Relaxed structures from a DFT study of interstitial Si inside the layer in free-standing monolayer 2H-WSe2

They can include metastable forms and reference structures, such as a clean host or a free molecule. Learned potentials proposed many of the starting structures, and made any amorphous part.

A slab (Se72SiW36, charge +1, net moment 1 μB), relaxed in rev-vdW-DF2:
109
Lattice="19.8263 0 0 -9.9132 17.1701 0 0 0 19" pbc="T T F"
Se -1.657 5.017 7.712
Se 4.756 16.102 7.719
Se 3.298 1.914 7.841
Se 6.617 1.909 7.817
Se 9.917 1.904 7.815
Se 13.234 1.892 7.823
Se 0.018 2.121 7.817
Se 4.965 4.774 7.818
Se 8.268 4.759 7.819
Se 11.576 4.752 7.823
Se 14.889 4.76 7.822
Se 1.663 4.881 7.798
Se 6.617 7.616 7.815
Se 9.918 7.603 7.814
Se 13.221 7.609 7.815
Se -3.321 7.694 7.814
Se 0.017 7.723 7.808
Se 3.321 7.657 7.816
Se 11.576 10.445 7.816
Se -4.947 10.48 7.806
Se -1.654 10.516 7.81
Se 1.644 10.506 7.808
Se 4.952 10.474 7.812
Se 8.26 10.454 7.82
Se -6.562 13.276 7.802
Se -3.295 13.34 7.815
Se -0.019 13.349 7.81
Se 3.25 13.301 7.809
Se 6.567 13.304 7.823
Se 9.92 13.274 7.802
Se -8.074 16.123 7.752
Se 8.068 16.109 7.784
Se -4.887 16.184 7.794
Se -1.655 16.21 7.813
Se 1.591 16.199 7.816
Se 16.627 1.866 7.896
W 9.887 -0.001 9.501
W 18.493 0.798 9.499
W 11.575 2.841 9.501
W 4.969 2.866 9.5
W 8.271 2.853 9.501
W 14.887 2.853 9.5
W 1.702 3.021 9.499
W -1.593 3.322 9.499
W 6.616 5.717 9.502
W 9.92 5.706 9.502
W 13.234 5.708 9.501
W -3.306 5.801 9.5
W -0.003 5.843 9.5
W 3.319 5.76 9.501
W 11.569 8.548 9.502
W -1.653 8.631 9.501
W 1.669 8.626 9.502
W 4.972 8.583 9.502
W 8.268 8.553 9.502
W 14.857 8.599 9.501
W -3.307 11.441 9.501
W 3.291 11.419 9.502
W 6.596 11.407 9.502
W 9.924 11.392 9.501
W 13.238 11.393 9.501
W -0.007 11.455 9.502
W 8.254 14.191 9.5
W 11.625 14.158 9.5
W -4.941 14.284 9.5
W -1.655 14.304 9.502
W 1.62 14.287 9.502
W 4.869 14.259 9.501
Si 10.253 16.287 9.498
W 6.261 16.916 9.499
W -6.474 17.138 9.499
W 3.244 17.131 9.501
W -3.291 17.163 9.501
Se 16.627 1.866 11.103
Se 3.297 1.913 11.158
Se 6.616 1.909 11.185
Se 9.917 1.904 11.188
Se 13.235 1.892 11.178
Se 0.018 2.121 11.181
Se 4.965 4.774 11.184
Se 8.268 4.759 11.184
Se 11.576 4.752 11.18
Se 14.889 4.759 11.179
Se 1.662 4.88 11.202
Se 6.617 7.616 11.189
Se 9.918 7.603 11.189
Se 13.221 7.609 11.187
Se -3.321 7.693 11.188
Se 0.016 7.722 11.194
Se 3.321 7.657 11.188
Se 11.576 10.445 11.186
Se -4.947 10.48 11.197
Se -1.655 10.516 11.193
Se 1.644 10.506 11.195
Se 4.953 10.474 11.191
Se 8.26 10.454 11.183
Se -6.562 13.276 11.198
Se -3.296 13.341 11.187
Se -0.019 13.35 11.193
Se 3.25 13.301 11.194
Se 6.567 13.305 11.179
Se 9.92 13.275 11.199
Se -8.074 16.122 11.246
Se 8.069 16.11 11.215
Se -4.888 16.184 11.206
Se -1.656 16.21 11.19
Se 1.591 16.199 11.187
Se -1.657 5.016 11.288
Se 4.757 16.103 11.281

A slab (Se72SiW36), relaxed in rev-vdW-DF2:
109
Lattice="19.8263 0 0 -9.9132 17.1701 0 0 0 19" pbc="T T F"
Se -1.653 4.951 7.701
Se -8.104 16.126 7.698
Se 4.799 16.126 7.701
Se 0.053 1.941 7.85
Se 3.33 1.895 7.824
Se 6.619 1.909 7.815
Se 9.903 1.909 7.816
Se 13.191 1.895 7.825
Se 1.654 4.8 7.824
Se 4.958 4.772 7.822
Se 8.261 4.773 7.818
Se 11.564 4.77 7.824
Se 14.869 4.799 7.826
Se 3.31 7.641 7.815
Se 6.611 7.631 7.818
Se 9.911 7.63 7.818
Se 13.212 7.64 7.816
Se -3.318 7.682 7.819
Se 0.013 7.682 7.818
Se -4.949 10.497 7.811
Se -1.652 10.508 7.812
Se 1.645 10.498 7.812
Se 4.952 10.484 7.816
Se 8.261 10.492 7.823
Se 11.57 10.484 7.815
Se -6.571 13.318 7.817
Se -3.292 13.348 7.812
Se -0.012 13.348 7.813
Se 3.266 13.319 7.819
Se 6.583 13.339 7.825
Se 9.937 13.34 7.823
Se -4.906 16.203 7.817
Se -1.652 16.209 7.811
Se 1.602 16.203 7.819
Se 8.261 16.155 7.849
Se 16.468 1.94 7.851
W 6.635 0.001 9.5
W 9.887 0.001 9.501
Si 18.174 0.954 9.502
W 1.702 2.891 9.5
W 4.973 2.857 9.5
W 8.261 2.866 9.501
W 11.548 2.856 9.502
W 14.82 2.891 9.502
W -1.651 3.26 9.502
W 3.308 5.742 9.5
W 6.612 5.726 9.5
W 9.911 5.726 9.501
W 13.214 5.741 9.501
W -3.282 5.785 9.502
W -0.023 5.786 9.501
W -4.97 8.608 9.5
W -1.653 8.618 9.501
W 1.665 8.608 9.501
W 4.959 8.584 9.501
W 8.261 8.583 9.5
W 11.562 8.584 9.5
W -6.596 11.424 9.499
W -3.301 11.45 9.5
W -0.004 11.45 9.501
W 3.291 11.425 9.501
W 6.595 11.436 9.501
W 9.927 11.436 9.5
W -8.197 14.298 9.499
W -4.929 14.293 9.499
W -1.653 14.304 9.5
W 1.624 14.293 9.501
W 4.892 14.298 9.501
W 8.261 14.252 9.5
W -9.567 16.973 9.499
W 6.264 16.972 9.501
W -6.567 17.12 9.499
W 3.263 17.121 9.502
Se 0.055 1.94 11.152
Se 3.331 1.894 11.176
Se 6.618 1.909 11.185
Se 9.902 1.909 11.186
Se 13.191 1.895 11.178
Se 16.468 1.939 11.152
Se 1.654 4.8 11.177
Se 4.958 4.771 11.178
Se 8.261 4.773 11.183
Se 11.564 4.771 11.179
Se 14.868 4.8 11.178
Se 3.31 7.64 11.186
Se 6.611 7.631 11.183
Se 9.911 7.631 11.183
Se 13.211 7.641 11.186
Se -3.318 7.683 11.183
Se 0.013 7.683 11.184
Se -4.95 10.498 11.19
Se -1.653 10.508 11.189
Se 1.645 10.498 11.191
Se 4.952 10.484 11.186
Se 8.261 10.492 11.178
Se 11.57 10.485 11.185
Se -6.572 13.318 11.182
Se -3.293 13.348 11.188
Se -0.013 13.348 11.189
Se 3.267 13.319 11.184
Se 6.584 13.339 11.177
Se 9.938 13.34 11.176
Se -4.906 16.203 11.182
Se -1.653 16.208 11.19
Se 1.601 16.203 11.184
Se 8.262 16.155 11.151
Se -1.652 4.952 11.302
Se -8.104 16.126 11.3
Se 4.799 16.127 11.302

A slab (Se72SiW36, charge -1, net moment 1 μB), relaxed in rev-vdW-DF2:
109
Lattice="19.8263 0 0 -9.9132 17.1701 0 0 0 19" pbc="T T F"
Se -8.017 16.076 7.598
Se -1.649 4.999 7.716
Se 4.76 16.1 7.716
Se 3.306 1.912 7.84
Se 6.627 1.911 7.813
Se 9.926 1.907 7.819
Se 13.247 1.884 7.825
Se 0.022 2.112 7.811
Se 4.968 4.771 7.827
Se 8.276 4.767 7.819
Se 11.59 4.756 7.826
Se 14.904 4.757 7.825
Se 1.666 4.862 7.799
Se 6.621 7.624 7.816
Se 9.923 7.62 7.819
Se 13.225 7.622 7.819
Se -3.315 7.694 7.814
Se 0.015 7.712 7.814
Se 3.318 7.653 7.813
Se -4.946 10.494 7.808
Se -1.655 10.518 7.808
Se 1.639 10.501 7.806
Se 4.945 10.47 7.813
Se 8.265 10.483 7.827
Se 11.573 10.476 7.813
Se -6.559 13.301 7.812
Se -3.291 13.348 7.808
Se -0.022 13.345 7.808
Se 3.243 13.302 7.814
Se 6.535 13.296 7.798
Se 9.91 13.351 7.84
Se 8.096 16.095 7.812
Se -4.885 16.201 7.812
Se -1.647 16.208 7.809
Se 1.593 16.195 7.814
Se 16.64 1.841 7.908
W 6.65 0.003 9.5
W 18.538 0.745 9.5
W 11.587 2.842 9.5
W 14.902 2.845 9.5
W 4.98 2.853 9.5
W 8.275 2.861 9.5
W 1.716 2.999 9.5
W -1.597 3.29 9.5
W 6.625 5.724 9.5
W 9.93 5.714 9.5
W 13.246 5.716 9.5
W -3.28 5.803 9.5
W 0 5.826 9.5
W 3.312 5.763 9.5
W -4.962 8.609 9.5
W -1.654 8.635 9.5
W 1.67 8.622 9.5
W 4.967 8.579 9.5
W 8.269 8.571 9.5
W 11.573 8.574 9.5
W 3.282 11.414 9.5
W 6.579 11.421 9.5
W 9.934 11.431 9.5
W 13.236 11.41 9.5
W -3.3 11.453 9.5
W -0.008 11.452 9.5
W 8.174 14.184 9.5
W -8.175 14.257 9.5
W -4.922 14.289 9.5
W -1.654 14.303 9.5
W 1.609 14.286 9.5
W 4.87 14.258 9.5
Si -9.119 16.714 9.5
W 6.266 16.908 9.5
W -6.522 17.122 9.5
W 3.248 17.11 9.5
W -0.023 17.164 9.5
Se 16.639 1.841 11.092
Se 3.306 1.912 11.16
Se 6.627 1.911 11.187
Se 9.926 1.907 11.18
Se 13.247 1.884 11.174
Se 0.022 2.112 11.188
Se 4.968 4.771 11.172
Se 8.276 4.767 11.18
Se 11.59 4.756 11.174
Se 14.904 4.757 11.175
Se 1.666 4.862 11.201
Se 6.621 7.624 11.184
Se 9.923 7.62 11.181
Se 13.225 7.622 11.18
Se -3.315 7.694 11.185
Se 0.015 7.712 11.186
Se 3.318 7.653 11.187
Se -4.946 10.494 11.191
Se -1.655 10.518 11.192
Se 1.639 10.501 11.194
Se 4.945 10.47 11.187
Se 8.265 10.483 11.172
Se 11.573 10.476 11.187
Se -6.559 13.301 11.188
Se -3.291 13.348 11.191
Se -0.022 13.345 11.192
Se 3.243 13.302 11.186
Se 6.535 13.296 11.201
Se 9.91 13.351 11.159
Se 8.096 16.095 11.187
Se -4.885 16.201 11.188
Se -1.647 16.208 11.191
Se 1.593 16.195 11.186
Se -1.65 4.999 11.283
Se 4.76 16.1 11.283
Se -8.017 16.076 11.402
